Relaxed structures from a DFT study of Al substituting for Si at the (113) twin boundary in C54 TiSi2

They can include metastable forms and reference structures, such as a clean host or a free molecule. Learned potentials proposed many of the starting structures, and made any amorphous part.

A periodic cell (AlSi95Ti48), relaxed in r2SCAN with the first 20 atoms held:
144
Lattice="9.5151 0 0 3.6002 7.5218 0 0 0 28.5201" pbc="T T T"
Si 4.846 6.03 0.62
Si 9.604 6.03 0.62
Si 2.332 2.714 0.798
Si 7.089 2.714 0.798
Si 7.17 7.119 0.988
Si 11.927 7.119 0.988
Ti 4.736 3.611 1.325
Ti 9.494 3.611 1.325
Ti 1.089 0.76 1.959
Ti 5.847 0.76 1.959
Si 5.851 3.106 26.731
Si 10.609 3.106 26.731
Si 4.641 5.986 26.879
Si 9.398 5.986 26.879
Ti 3.598 1.864 27.319
Ti 8.355 1.864 27.319
Si 1.187 0.91 28.019
Si 5.945 0.91 28.019
Ti 2.397 4.916 28.019
Ti 7.155 4.916 28.019
Si 2.349 4.867 2.133
Si 7.107 4.867 2.133
Si 3.524 1.893 2.762
Si 8.281 1.894 2.764
Si 4.794 5.923 3.016
Si 9.553 5.921 3.016
Si 5.929 3.072 3.509
Si 10.686 3.072 3.509
Ti 7.142 7.051 3.67
Ti 11.899 7.051 3.67
Ti 3.534 4.16 4.305
Ti 8.291 4.159 4.307
Si 1.129 0.717 4.495
Si 5.887 0.716 4.495
Si 5.932 5.318 5.127
Si 10.689 5.317 5.128
Si 3.577 1.81 5.268
Si 8.337 1.809 5.272
Si 3.6 6.428 5.842
Si 8.358 6.426 5.843
Ti 5.939 2.951 6.049
Ti 10.697 2.95 6.051
Ti 7.112 0.049 6.632
Ti 2.353 0.053 6.633
Si 3.538 4.113 6.847
Si 8.301 4.111 6.851
Si 4.708 1.198 7.421
Si 9.467 1.201 7.434
Si 5.985 5.217 7.62
Si 10.744 5.212 7.626
Si 2.408 2.314 8.18
Si 7.166 2.31 8.174
Ti 3.578 6.368 8.385
Ti 8.34 6.367 8.39
Ti 4.767 3.448 8.982
Ti 9.521 3.451 8.999
Si 2.329 0.008 9.18
Si 7.093 0 9.178
Si 2.367 4.615 9.807
Si 7.124 4.616 9.799
Si 4.789 1.082 9.938
Si 9.557 1.079 9.955
Si 4.808 5.728 10.496
Si 9.572 5.724 10.527
Ti 2.357 2.26 10.722
Ti 7.124 2.271 10.704
Ti 7.16 6.823 11.323
Ti 11.918 6.827 11.328
Si 4.744 3.445 11.539
Si 9.501 3.462 11.568
Si 5.97 0.47 12.09
Si 1.213 0.463 12.22
Si 2.52 4.428 12.465
Si 7.279 4.419 12.457
Si 3.732 1.527 12.612
Si 8.473 1.534 12.622
Ti 4.801 5.594 12.994
Ti 9.536 5.683 13.076
Ti 10.706 2.669 13.734
Ti 5.961 2.607 13.755
Si 7.132 6.625 13.764
Si 12.046 6.6 13.772
Si 3.528 1.512 14.883
Si 8.249 1.501 14.889
Al 1.197 0.214 15.08
Si 6.015 4.831 15.059
Si 10.778 4.814 15.086
Si 5.946 0.427 15.27
Ti 3.62 3.941 15.559
Ti 8.362 3.927 15.59
Ti 7.315 6.757 16.238
Ti 11.934 6.771 16.248
Si 10.733 2.624 16.358
Si 5.997 2.673 16.394
Si 9.588 5.626 17.047
Si 4.811 5.68 16.992
Si 3.543 1.593 17.275
Si 8.328 1.602 17.277
Si 2.411 4.44 17.755
Si 7.178 4.456 17.779
Ti 1.205 0.478 17.949
Ti 5.962 0.478 17.941
Ti 4.813 3.367 18.564
Ti 9.579 3.363 18.567
Si 7.223 6.806 18.765
Si 11.976 6.801 18.771
Si 2.419 2.207 19.392
Si 7.177 2.207 19.389
Si 4.773 5.721 19.517
Si 9.53 5.709 19.543
Si 4.748 1.1 20.11
Si 9.509 1.096 20.11
Ti 2.415 4.57 20.31
Ti 7.168 4.572 20.315
Ti 5.996 7.473 20.896
Ti 10.755 7.472 20.902
Si 4.811 3.412 21.111
Si 9.57 3.411 21.113
Si 3.647 6.323 21.686
Si 8.4 6.323 21.691
Si 2.368 2.311 21.886
Si 7.128 2.31 21.886
Si 5.947 5.21 22.441
Si 10.708 5.21 22.441
Ti 4.776 1.155 22.654
Ti 9.533 1.154 22.654
Ti 3.593 4.07 23.259
Ti 8.351 4.07 23.26
Si 6.027 7.518 23.442
Si 10.784 7.517 23.443
Si 5.996 2.904 24.068
Si 10.753 2.903 24.069
Si 3.568 6.437 24.204
Si 8.326 6.437 24.207
Si 3.547 1.8 24.782
Si 8.305 1.801 24.782
Ti 5.998 5.252 24.976
Ti 10.756 5.252 24.976
Ti 1.197 0.699 25.586
Ti 5.955 0.699 25.586
Si 3.614 4.06 25.829
Si 8.371 4.06 25.83
Si 7.153 7.057 26.373
Si 11.911 7.057 26.372

A periodic cell (AlSi95Ti48), relaxed in r2SCAN with the first 20 atoms held:
144
Lattice="9.5151 0 0 3.6002 7.5218 0 0 0 28.5201" pbc="T T T"
Si 4.846 6.03 0.62
Si 9.604 6.03 0.62
Si 2.332 2.714 0.798
Si 7.089 2.714 0.798
Si 7.17 7.119 0.988
Si 11.927 7.119 0.988
Ti 4.736 3.611 1.325
Ti 9.494 3.611 1.325
Ti 1.089 0.76 1.959
Ti 5.847 0.76 1.959
Si 5.851 3.106 26.731
Si 10.609 3.106 26.731
Si 4.641 5.986 26.879
Si 9.398 5.986 26.879
Ti 3.598 1.864 27.319
Ti 8.355 1.864 27.319
Si 1.187 0.91 28.019
Si 5.945 0.91 28.019
Ti 2.397 4.916 28.019
Ti 7.155 4.916 28.019
Si 2.345 4.867 2.133
Si 7.103 4.868 2.133
Si 3.522 1.896 2.763
Si 8.28 1.896 2.763
Si 4.789 5.924 3.015
Si 9.547 5.924 3.015
Si 5.923 3.075 3.51
Si 10.681 3.075 3.511
Ti 7.135 7.054 3.669
Ti 11.893 7.054 3.669
Ti 3.527 4.164 4.308
Ti 8.284 4.164 4.306
Si 1.121 0.721 4.496
Si 5.878 0.721 4.495
Si 5.923 5.324 5.128
Si 10.681 5.323 5.128
Si 3.567 1.815 5.27
Si 8.324 1.816 5.269
Si 3.59 6.433 5.845
Si 8.347 6.434 5.844
Ti 5.927 2.958 6.049
Ti 10.685 2.957 6.051
Ti 2.341 0.059 6.636
Ti 7.098 0.06 6.633
Si 8.284 4.12 6.848
Si 3.527 4.12 6.852
Si 4.694 1.209 7.427
Si 9.452 1.207 7.424
Si 5.97 5.221 7.623
Si 10.728 5.223 7.621
Si 2.391 2.321 8.181
Si 7.148 2.322 8.176
Ti 3.563 6.377 8.389
Ti 8.32 6.378 8.388
Ti 4.747 3.463 8.998
Ti 9.502 3.465 8.99
Si 2.314 0.012 9.185
Si 7.069 0.015 9.178
Si 2.343 4.629 9.804
Si 7.1 4.631 9.805
Si 4.768 1.095 9.945
Si 9.523 1.097 9.934
Si 4.789 5.729 10.522
Si 9.546 5.734 10.517
Ti 2.339 2.279 10.72
Ti 7.096 2.282 10.711
Ti 7.141 6.835 11.331
Ti 11.9 6.838 11.318
Si 4.728 3.468 11.572
Si 9.479 3.472 11.552
Si 1.182 0.468 12.101
Si 5.94 0.48 12.105
Si 2.477 4.446 12.454
Si 7.242 4.428 12.473
Si 8.453 1.545 12.614
Si 3.701 1.55 12.634
Ti 4.728 5.676 13.067
Ti 9.49 5.676 13.056
Ti 10.706 2.609 13.681
Ti 5.956 2.611 13.757
Si 7.126 6.627 13.769
Si 11.875 6.64 13.751
Si 3.439 1.497 14.903
Si 8.333 1.521 14.888
Si 10.784 4.789 15.03
Si 1.177 0.292 15.141
Si 6 4.822 15.053
Si 5.959 0.408 15.254
Ti 8.341 3.959 15.533
Ti 3.636 3.925 15.568
Ti 7.303 6.748 16.234
Ti 12.028 6.757 16.214
Al 10.743 2.604 16.355
Si 6.012 2.653 16.384
Si 4.828 5.609 17.031
Si 9.619 5.583 17.029
Si 3.592 1.575 17.295
Si 8.367 1.6 17.283
Si 2.437 4.441 17.779
Si 7.201 4.439 17.773
Ti 5.994 0.456 17.926
Ti 1.234 0.413 17.953
Ti 4.842 3.349 18.573
Ti 9.579 3.366 18.612
Si 7.244 6.788 18.765
Si 12.001 6.787 18.758
Si 2.416 2.204 19.366
Si 7.202 2.19 19.388
Si 4.794 5.701 19.537
Si 9.558 5.707 19.542
Si 4.776 1.082 20.107
Si 9.526 1.083 20.112
Ti 2.434 4.559 20.323
Ti 7.195 4.556 20.316
Ti 6.017 7.462 20.898
Ti 10.777 7.461 20.903
Si 4.83 3.396 21.115
Si 9.588 3.402 21.13
Si 3.665 6.313 21.692
Si 8.419 6.314 21.692
Si 2.389 2.298 21.88
Si 7.142 2.299 21.89
Si 5.963 5.201 22.441
Si 10.722 5.205 22.446
Ti 4.79 1.145 22.654
Ti 9.548 1.144 22.658
Ti 3.606 4.062 23.259
Ti 8.362 4.063 23.265
Si 6.038 7.51 23.443
Si 10.795 7.512 23.447
Si 6.006 2.898 24.069
Si 10.766 2.899 24.067
Si 3.578 6.429 24.208
Si 8.336 6.432 24.208
Si 3.557 1.795 24.781
Si 8.314 1.797 24.782
Ti 6.005 5.248 24.978
Ti 10.762 5.247 24.98
Ti 1.205 0.696 25.585
Ti 5.962 0.696 25.587
Si 3.618 4.057 25.83
Si 8.376 4.058 25.832
Si 7.157 7.056 26.373
Si 11.915 7.056 26.374

A periodic cell (AlSi95Ti48), relaxed in r2SCAN with the first 20 atoms held:
144
Lattice="9.5151 0 0 3.6002 7.5218 0 0 0 28.5201" pbc="T T T"
Si 4.846 6.03 0.62
Si 9.604 6.03 0.62
Si 2.332 2.714 0.798
Si 7.089 2.714 0.798
Si 7.17 7.119 0.988
Si 11.927 7.119 0.988
Ti 4.736 3.611 1.325
Ti 9.494 3.611 1.325
Ti 1.089 0.76 1.959
Ti 5.847 0.76 1.959
Si 5.851 3.106 26.731
Si 10.609 3.106 26.731
Si 4.641 5.986 26.879
Si 9.398 5.986 26.879
Ti 3.598 1.864 27.319
Ti 8.355 1.864 27.319
Si 1.187 0.91 28.019
Si 5.945 0.91 28.019
Ti 2.397 4.916 28.019
Ti 7.155 4.916 28.019
Si 2.347 4.868 2.132
Si 7.104 4.867 2.133
Si 3.523 1.893 2.762
Si 8.281 1.895 2.761
Si 4.793 5.923 3.014
Si 9.55 5.923 3.015
Si 5.927 3.073 3.509
Si 10.684 3.074 3.506
Ti 7.138 7.052 3.67
Ti 11.896 7.053 3.667
Ti 3.53 4.162 4.303
Ti 8.288 4.163 4.306
Si 1.125 0.72 4.493
Si 5.883 0.718 4.494
Si 5.927 5.32 5.128
Si 10.685 5.323 5.127
Si 3.572 1.813 5.268
Si 8.328 1.814 5.268
Si 3.595 6.431 5.838
Si 8.354 6.429 5.846
Ti 5.933 2.953 6.049
Ti 10.69 2.957 6.042
Ti 2.347 0.053 6.628
Ti 7.104 0.056 6.631
Si 3.536 4.118 6.844
Si 8.291 4.116 6.85
Si 4.703 1.199 7.423
Si 9.46 1.205 7.416
Si 5.983 5.217 7.624
Si 10.738 5.218 7.625
Si 2.393 2.319 8.159
Si 7.155 2.317 8.176
Ti 3.575 6.375 8.381
Ti 8.333 6.37 8.395
Ti 4.757 3.457 8.991
Ti 9.505 3.462 8.997
Si 2.324 0.003 9.175
Si 7.077 0.008 9.175
Si 2.36 4.626 9.794
Si 7.11 4.63 9.812
Si 4.776 1.092 9.943
Si 9.531 1.098 9.928
Si 4.769 5.728 10.533
Si 9.577 5.72 10.544
Ti 2.355 2.256 10.67
Ti 7.114 2.28 10.713
Ti 7.148 6.841 11.333
Ti 11.908 6.856 11.309
Si 4.781 3.472 11.555
Si 9.534 3.466 11.588
Si 1.18 0.477 12.058
Si 5.94 0.489 12.103
Al 2.48 4.37 12.479
Si 7.263 4.43 12.473
Si 8.454 1.542 12.627
Si 3.652 1.604 12.636
Ti 4.788 5.713 13.081
Ti 9.475 5.697 13.1
Si 11.901 6.602 13.747
Ti 10.669 2.52 13.811
Ti 5.936 2.627 13.768
Si 7.157 6.648 13.769
Si 3.504 1.478 14.898
Si 8.288 1.477 14.893
Si 10.817 4.763 15.022
Si 6.044 4.811 15.069
Si 5.953 0.398 15.25
Si 1.172 0.379 15.314
Ti 3.636 3.889 15.619
Ti 8.391 3.893 15.605
Ti 12.016 6.744 16.22
Ti 7.281 6.752 16.23
Si 6.019 2.645 16.403
Si 10.771 2.643 16.427
Si 4.837 5.625 17.035
Si 9.609 5.611 17.025
Si 3.57 1.586 17.292
Si 8.326 1.585 17.288
Si 2.427 4.446 17.782
Si 7.195 4.44 17.782
Ti 5.98 0.457 17.937
Ti 1.224 0.459 17.959
Ti 4.828 3.354 18.576
Ti 9.583 3.353 18.582
Si 7.235 6.794 18.768
Si 11.994 6.796 18.765
Si 2.433 2.198 19.403
Si 7.189 2.193 19.398
Si 4.785 5.703 19.54
Si 9.542 5.704 19.536
Si 4.764 1.086 20.112
Si 9.517 1.089 20.118
Ti 2.424 4.563 20.322
Ti 7.181 4.561 20.32
Ti 6.008 7.463 20.903
Ti 10.766 7.463 20.903
Si 4.822 3.402 21.119
Si 9.58 3.404 21.123
Si 3.655 6.317 21.694
Si 8.413 6.315 21.692
Si 2.379 2.3 21.893
Si 7.136 2.3 21.892
Si 5.957 5.204 22.445
Si 10.715 5.204 22.447
Ti 4.785 1.146 22.658
Ti 9.543 1.147 22.66
Ti 3.6 4.064 23.263
Ti 8.357 4.064 23.263
Si 6.034 7.511 23.447
Si 10.791 7.512 23.446
Si 6.001 2.9 24.07
Si 10.758 2.901 24.072
Si 3.574 6.431 24.21
Si 8.332 6.432 24.209
Si 3.553 1.797 24.783
Si 8.309 1.797 24.784
Ti 6.002 5.248 24.98
Ti 10.76 5.248 24.98
Ti 1.201 0.697 25.587
Ti 5.958 0.697 25.587
Si 3.616 4.058 25.832
Si 8.374 4.058 25.831
Si 7.155 7.056 26.374
Si 11.913 7.056 26.375

A periodic cell (AlSi95Ti48), relaxed in r2SCAN with the first 20 atoms held:
144
Lattice="9.5151 0 0 3.6002 7.5218 0 0 0 28.5201" pbc="T T T"
Si 4.846 6.03 0.62
Si 9.604 6.03 0.62
Si 2.332 2.714 0.798
Si 7.089 2.714 0.798
Si 7.17 7.119 0.988
Si 11.927 7.119 0.988
Ti 4.736 3.611 1.325
Ti 9.494 3.611 1.325
Ti 1.089 0.76 1.959
Ti 5.847 0.76 1.959
Si 5.851 3.106 26.731
Si 10.609 3.106 26.731
Si 4.641 5.986 26.879
Si 9.398 5.986 26.879
Ti 3.598 1.864 27.319
Ti 8.355 1.864 27.319
Si 1.187 0.91 28.019
Si 5.945 0.91 28.019
Ti 2.397 4.916 28.019
Ti 7.155 4.916 28.019
Si 2.346 4.867 2.133
Si 7.104 4.867 2.132
Si 3.523 1.894 2.763
Si 8.281 1.894 2.762
Si 4.791 5.923 3.015
Si 9.549 5.923 3.014
Si 5.926 3.072 3.507
Si 10.685 3.072 3.509
Ti 7.138 7.052 3.668
Ti 11.896 7.052 3.669
Ti 3.53 4.16 4.305
Ti 8.288 4.16 4.303
Si 1.125 0.717 4.495
Si 5.881 0.717 4.493
Si 5.927 5.319 5.126
Si 10.684 5.318 5.125
Si 3.572 1.81 5.269
Si 8.33 1.812 5.268
Si 3.596 6.426 5.841
Si 8.352 6.428 5.84
Ti 5.931 2.952 6.046
Ti 10.691 2.952 6.049
Ti 2.347 0.052 6.632
Ti 7.104 0.052 6.625
Si 3.532 4.111 6.848
Si 8.291 4.113 6.845
Si 4.701 1.2 7.425
Si 9.46 1.2 7.422
Si 5.976 5.215 7.621
Si 10.735 5.215 7.619
Si 2.399 2.311 8.18
Si 7.158 2.313 8.168
Ti 3.569 6.369 8.386
Ti 8.328 6.368 8.385
Ti 4.758 3.447 8.987
Ti 9.512 3.455 8.988
Si 2.325 0.003 9.18
Si 7.076 0.006 9.164
Si 2.357 4.61 9.801
Si 7.112 4.617 9.8
Si 4.783 1.08 9.947
Si 9.542 1.095 9.938
Si 4.803 5.718 10.505
Si 9.561 5.728 10.515
Ti 2.353 2.264 10.724
Ti 7.11 2.271 10.701
Ti 7.149 6.824 11.329
Ti 11.917 6.835 11.265
Si 4.732 3.451 11.554
Si 9.496 3.463 11.558
Si 6.003 0.456 12.14
Si 1.171 0.45 12.151
Si 7.265 4.416 12.455
Si 2.491 4.474 12.461
Si 3.73 1.531 12.618
Si 8.456 1.554 12.614
Ti 4.812 5.621 13.031
Ti 9.498 5.643 13.058
Ti 5.954 2.622 13.756
Ti 10.72 2.639 13.755
Si 7.168 6.62 13.762
Al 11.966 6.716 13.778
Si 3.497 1.495 14.879
Si 8.284 1.528 14.898
Si 6.035 4.811 15.07
Si 10.791 4.848 15.076
Si 1.145 0.364 15.178
Si 5.986 0.358 15.212
Ti 3.624 3.92 15.588
Ti 8.387 3.921 15.598
Ti 7.276 6.763 16.223
Ti 12.02 6.781 16.304
Si 6.001 2.643 16.383
Si 10.766 2.662 16.39
Si 4.836 5.629 17.03
Si 9.595 5.624 17.046
Si 3.563 1.595 17.272
Si 8.324 1.613 17.297
Si 2.428 4.447 17.781
Si 7.187 4.444 17.78
Ti 1.212 0.47 17.922
Ti 5.98 0.467 17.933
Ti 4.827 3.356 18.57
Ti 9.588 3.362 18.581
Si 7.23 6.8 18.759
Si 11.985 6.801 18.793
Si 2.433 2.195 19.392
Si 7.184 2.2 19.402
Si 4.789 5.704 19.537
Si 9.542 5.71 19.545
Si 4.762 1.089 20.108
Si 9.523 1.093 20.113
Ti 2.424 4.563 20.323
Ti 7.181 4.567 20.32
Ti 6.01 7.465 20.9
Ti 10.765 7.469 20.912
Si 4.822 3.404 21.116
Si 9.578 3.406 21.122
Si 3.655 6.319 21.694
Si 8.41 6.32 21.695
Si 2.378 2.303 21.889
Si 7.137 2.306 21.893
Si 5.957 5.205 22.445
Si 10.714 5.207 22.447
Ti 9.542 1.149 22.658
Ti 4.784 1.15 22.655
Ti 3.6 4.066 23.262
Ti 8.357 4.067 23.264
Si 6.033 7.514 23.445
Si 10.79 7.514 23.45
Si 6 2.901 24.072
Si 10.759 2.901 24.071
Si 3.575 6.433 24.209
Si 8.332 6.434 24.209
Si 3.552 1.798 24.782
Si 8.31 1.799 24.783
Ti 6.002 5.25 24.979
Ti 10.76 5.249 24.98
Ti 1.201 0.697 25.587
Ti 5.958 0.698 25.588
Si 3.616 4.059 25.831
Si 8.373 4.059 25.832
Si 7.155 7.057 26.374
Si 11.912 7.057 26.375

A periodic cell (AlSi95Ti48), relaxed in r2SCAN with the first 20 atoms held:
144
Lattice="9.5151 0 0 3.6002 7.5218 0 0 0 28.5201" pbc="T T T"
Si 4.846 6.03 0.62
Si 9.604 6.03 0.62
Si 2.332 2.714 0.798
Si 7.089 2.714 0.798
Si 7.17 7.119 0.988
Si 11.927 7.119 0.988
Ti 4.736 3.611 1.325
Ti 9.494 3.611 1.325
Ti 1.089 0.76 1.959
Ti 5.847 0.76 1.959
Si 5.851 3.106 26.731
Si 10.609 3.106 26.731
Si 4.641 5.986 26.879
Si 9.398 5.986 26.879
Ti 3.598 1.864 27.319
Ti 8.355 1.864 27.319
Si 1.187 0.91 28.019
Si 5.945 0.91 28.019
Ti 2.397 4.916 28.019
Ti 7.155 4.916 28.019
Si 2.35 4.866 2.133
Si 7.108 4.866 2.134
Si 3.525 1.891 2.762
Si 8.282 1.891 2.762
Si 4.798 5.921 3.015
Si 9.555 5.92 3.015
Si 5.932 3.07 3.509
Si 10.689 3.07 3.508
Ti 7.145 7.048 3.671
Ti 11.903 7.048 3.67
Ti 3.537 4.157 4.304
Ti 8.295 4.157 4.305
Si 1.133 0.714 4.495
Si 5.891 0.713 4.496
Si 5.936 5.313 5.127
Si 10.693 5.314 5.127
Si 3.583 1.807 5.268
Si 8.341 1.807 5.269
Si 3.606 6.422 5.841
Si 8.364 6.421 5.843
Ti 10.703 2.946 6.049
Ti 5.945 2.946 6.05
Ti 2.36 0.046 6.63
Ti 7.118 0.046 6.632
Si 3.548 4.107 6.848
Si 8.307 4.107 6.849
Si 4.715 1.191 7.422
Si 9.473 1.193 7.423
Si 5.995 5.21 7.621
Si 10.753 5.208 7.623
Si 2.415 2.306 8.174
Si 7.174 2.305 8.174
Ti 3.589 6.362 8.386
Ti 8.349 6.36 8.391
Ti 4.774 3.443 8.988
Ti 9.53 3.446 8.995
Si 5.941 7.519 9.176
Si 10.7 7.517 9.18
Si 2.375 4.61 9.801
Si 7.134 4.61 9.801
Si 4.801 1.073 9.938
Si 9.558 1.076 9.941
Si 4.824 5.713 10.507
Si 9.584 5.712 10.524
Ti 2.374 2.261 10.708
Ti 7.131 2.262 10.708
Ti 7.173 6.813 11.322
Ti 11.932 6.808 11.324
Si 4.764 3.448 11.55
Si 9.517 3.448 11.562
Si 5.975 0.45 12.106
Si 1.215 0.454 12.107
Si 2.549 4.395 12.499
Si 7.298 4.409 12.479
Si 3.738 1.524 12.606
Si 8.485 1.517 12.609
Ti 4.809 5.636 13.032
Ti 9.564 5.648 13.071
Ti 5.977 2.597 13.741
Ti 10.716 2.605 13.745
Si 7.22 6.592 13.763
Si 12.006 6.565 13.759
Si 3.5 1.476 14.862
Si 8.257 1.497 14.87
Si 6.035 4.815 15.058
Si 10.788 4.786 15.117
Si 1.177 0.394 15.239
Si 5.948 0.399 15.246
Ti 3.641 3.923 15.419
Ti 8.366 3.924 15.563
Ti 7.236 6.785 16.226
Ti 11.979 6.806 16.203
Si 10.703 2.624 16.366
Si 5.991 2.663 16.37
Si 4.774 5.605 17.009
Si 9.547 5.652 17.03
Si 8.305 1.606 17.27
Si 3.538 1.653 17.256
Al 2.426 4.441 17.727
Si 7.165 4.466 17.755
Ti 1.208 0.472 17.923
Ti 5.944 0.493 17.927
Ti 4.859 3.346 18.576
Ti 9.532 3.354 18.572
Si 7.211 6.817 18.751
Si 11.963 6.826 18.757
Si 2.408 2.247 19.366
Si 7.185 2.205 19.391
Si 4.739 5.703 19.511
Si 9.56 5.707 19.519
Si 4.737 1.101 20.106
Si 9.503 1.098 20.101
Ti 7.16 4.576 20.3
Ti 2.405 4.584 20.352
Ti 5.988 7.474 20.885
Ti 10.746 7.48 20.901
Si 4.804 3.413 21.116
Si 9.564 3.416 21.117
Si 3.639 6.333 21.689
Si 8.393 6.324 21.677
Si 2.364 2.313 21.874
Si 7.121 2.311 21.885
Si 5.943 5.213 22.436
Si 10.695 5.218 22.449
Ti 4.772 1.154 22.651
Ti 9.53 1.158 22.653
Ti 3.584 4.074 23.258
Ti 8.344 4.071 23.261
Si 7.181 0.001 23.444
Si 6.021 7.52 23.436
Si 5.989 2.905 24.066
Si 10.749 2.906 24.067
Si 3.566 6.44 24.205
Si 8.323 6.44 24.201
Si 3.543 1.801 24.78
Si 8.302 1.802 24.783
Ti 5.996 5.254 24.973
Ti 10.753 5.253 24.979
Ti 1.194 0.7 25.585
Ti 5.951 0.7 25.586
Si 3.613 4.061 25.829
Si 8.369 4.061 25.83
Si 7.152 7.057 26.37
Si 11.909 7.058 26.373

A periodic cell (AlSi95Ti48), relaxed in r2SCAN with the first 20 atoms held:
144
Lattice="9.5151 0 0 3.6002 7.5218 0 0 0 28.5201" pbc="T T T"
Si 4.846 6.03 0.62
Si 9.604 6.03 0.62
Si 2.332 2.714 0.798
Si 7.089 2.714 0.798
Si 7.17 7.119 0.988
Si 11.927 7.119 0.988
Ti 4.736 3.611 1.325
Ti 9.494 3.611 1.325
Ti 1.089 0.76 1.959
Ti 5.847 0.76 1.959
Si 5.851 3.106 26.731
Si 10.609 3.106 26.731
Si 4.641 5.986 26.879
Si 9.398 5.986 26.879
Ti 3.598 1.864 27.319
Ti 8.355 1.864 27.319
Si 1.187 0.91 28.019
Si 5.945 0.91 28.019
Ti 2.397 4.916 28.019
Ti 7.155 4.916 28.019
Si 2.345 4.867 2.134
Si 7.104 4.867 2.134
Si 3.522 1.895 2.763
Si 8.279 1.896 2.765
Si 4.79 5.923 3.016
Si 9.548 5.923 3.016
Si 5.923 3.075 3.51
Si 10.681 3.074 3.511
Ti 7.136 7.053 3.67
Ti 11.893 7.053 3.671
Ti 3.527 4.163 4.308
Ti 8.284 4.163 4.309
Si 1.122 0.718 4.499
Si 5.878 0.719 4.495
Si 5.923 5.325 5.131
Si 10.681 5.323 5.13
Si 3.563 1.813 5.271
Si 8.327 1.814 5.274
Si 8.346 6.432 5.847
Si 3.588 6.434 5.85
Ti 5.926 2.958 6.049
Ti 10.683 2.956 6.05
Ti 2.339 0.057 6.645
Ti 7.098 0.058 6.631
Si 3.527 4.119 6.85
Si 8.282 4.12 6.853
Si 4.695 1.203 7.421
Si 9.452 1.208 7.444
Si 5.972 5.219 7.625
Si 10.729 5.221 7.624
Si 2.388 2.322 8.174
Si 7.145 2.318 8.174
Ti 3.57 6.371 8.398
Ti 8.319 6.374 8.394
Ti 4.742 3.465 8.997
Ti 9.504 3.463 9
Si 2.303 0.018 9.218
Si 7.077 0.008 9.172
Si 2.352 4.634 9.808
Si 7.091 4.625 9.81
Si 4.765 1.094 9.929
Si 9.529 1.1 9.957
Si 9.555 5.721 10.526
Si 4.789 5.756 10.571
Ti 2.358 2.297 10.692
Ti 7.099 2.28 10.704
Ti 7.187 6.802 11.317
Ti 11.876 6.835 11.318
Si 4.723 3.443 11.563
Si 9.516 3.449 11.573
Si 5.938 0.478 12.065
Al 1.215 0.437 12.238
Si 2.472 4.44 12.437
Si 7.25 4.405 12.476
Si 3.674 1.526 12.605
Si 8.426 1.565 12.623
Ti 4.744 5.533 13.123
Ti 9.491 5.699 13.075
Si 7.046 6.628 13.748
Si 11.988 6.637 13.749
Ti 5.953 2.574 13.757
Ti 10.697 2.692 13.803
Si 3.547 1.492 14.882
Si 8.262 1.48 14.891
Si 1.188 0.383 15.135
Si 6.074 4.76 15.082
Si 10.787 4.855 15.077
Si 5.945 0.371 15.286
Ti 3.628 3.907 15.578
Ti 8.404 3.881 15.629
Ti 7.278 6.751 16.214
Ti 12.044 6.763 16.223
Si 6.029 2.623 16.405
Si 10.776 2.655 16.395
Si 4.847 5.616 17.023
Si 9.593 5.633 17.032
Si 3.571 1.588 17.278
Si 8.328 1.595 17.284
Si 2.443 4.442 17.772
Si 7.193 4.447 17.781
Ti 1.226 0.459 17.907
Ti 5.984 0.464 17.952
Ti 4.833 3.353 18.571
Ti 9.592 3.356 18.571
Si 7.24 6.798 18.757
Si 11.991 6.795 18.76
Si 2.435 2.191 19.39
Si 7.197 2.198 19.398
Si 4.791 5.707 19.529
Si 9.549 5.705 19.536
Si 4.765 1.09 20.113
Si 9.53 1.084 20.099
Ti 2.428 4.562 20.312
Ti 7.186 4.564 20.318
Ti 6.015 7.463 20.898
Ti 10.773 7.464 20.898
Si 4.826 3.404 21.114
Si 9.583 3.401 21.113
Si 3.66 6.316 21.687
Si 8.417 6.318 21.691
Si 2.381 2.301 21.886
Si 7.139 2.301 21.889
Si 5.962 5.205 22.443
Si 10.719 5.204 22.44
Ti 4.787 1.149 22.656
Ti 9.545 1.147 22.651
Ti 3.604 4.064 23.259
Ti 8.362 4.064 23.259
Si 6.035 7.514 23.443
Si 10.793 7.512 23.443
Si 6.005 2.901 24.069
Si 10.761 2.899 24.067
Si 3.576 6.432 24.205
Si 8.334 6.432 24.207
Si 3.555 1.797 24.782
Si 8.313 1.797 24.78
Ti 6.003 5.249 24.978
Ti 10.76 5.249 24.976
Ti 1.203 0.696 25.585
Ti 5.961 0.697 25.585
Si 3.616 4.059 25.829
Si 8.374 4.058 25.829
Si 7.156 7.056 26.373
Si 11.914 7.056 26.372
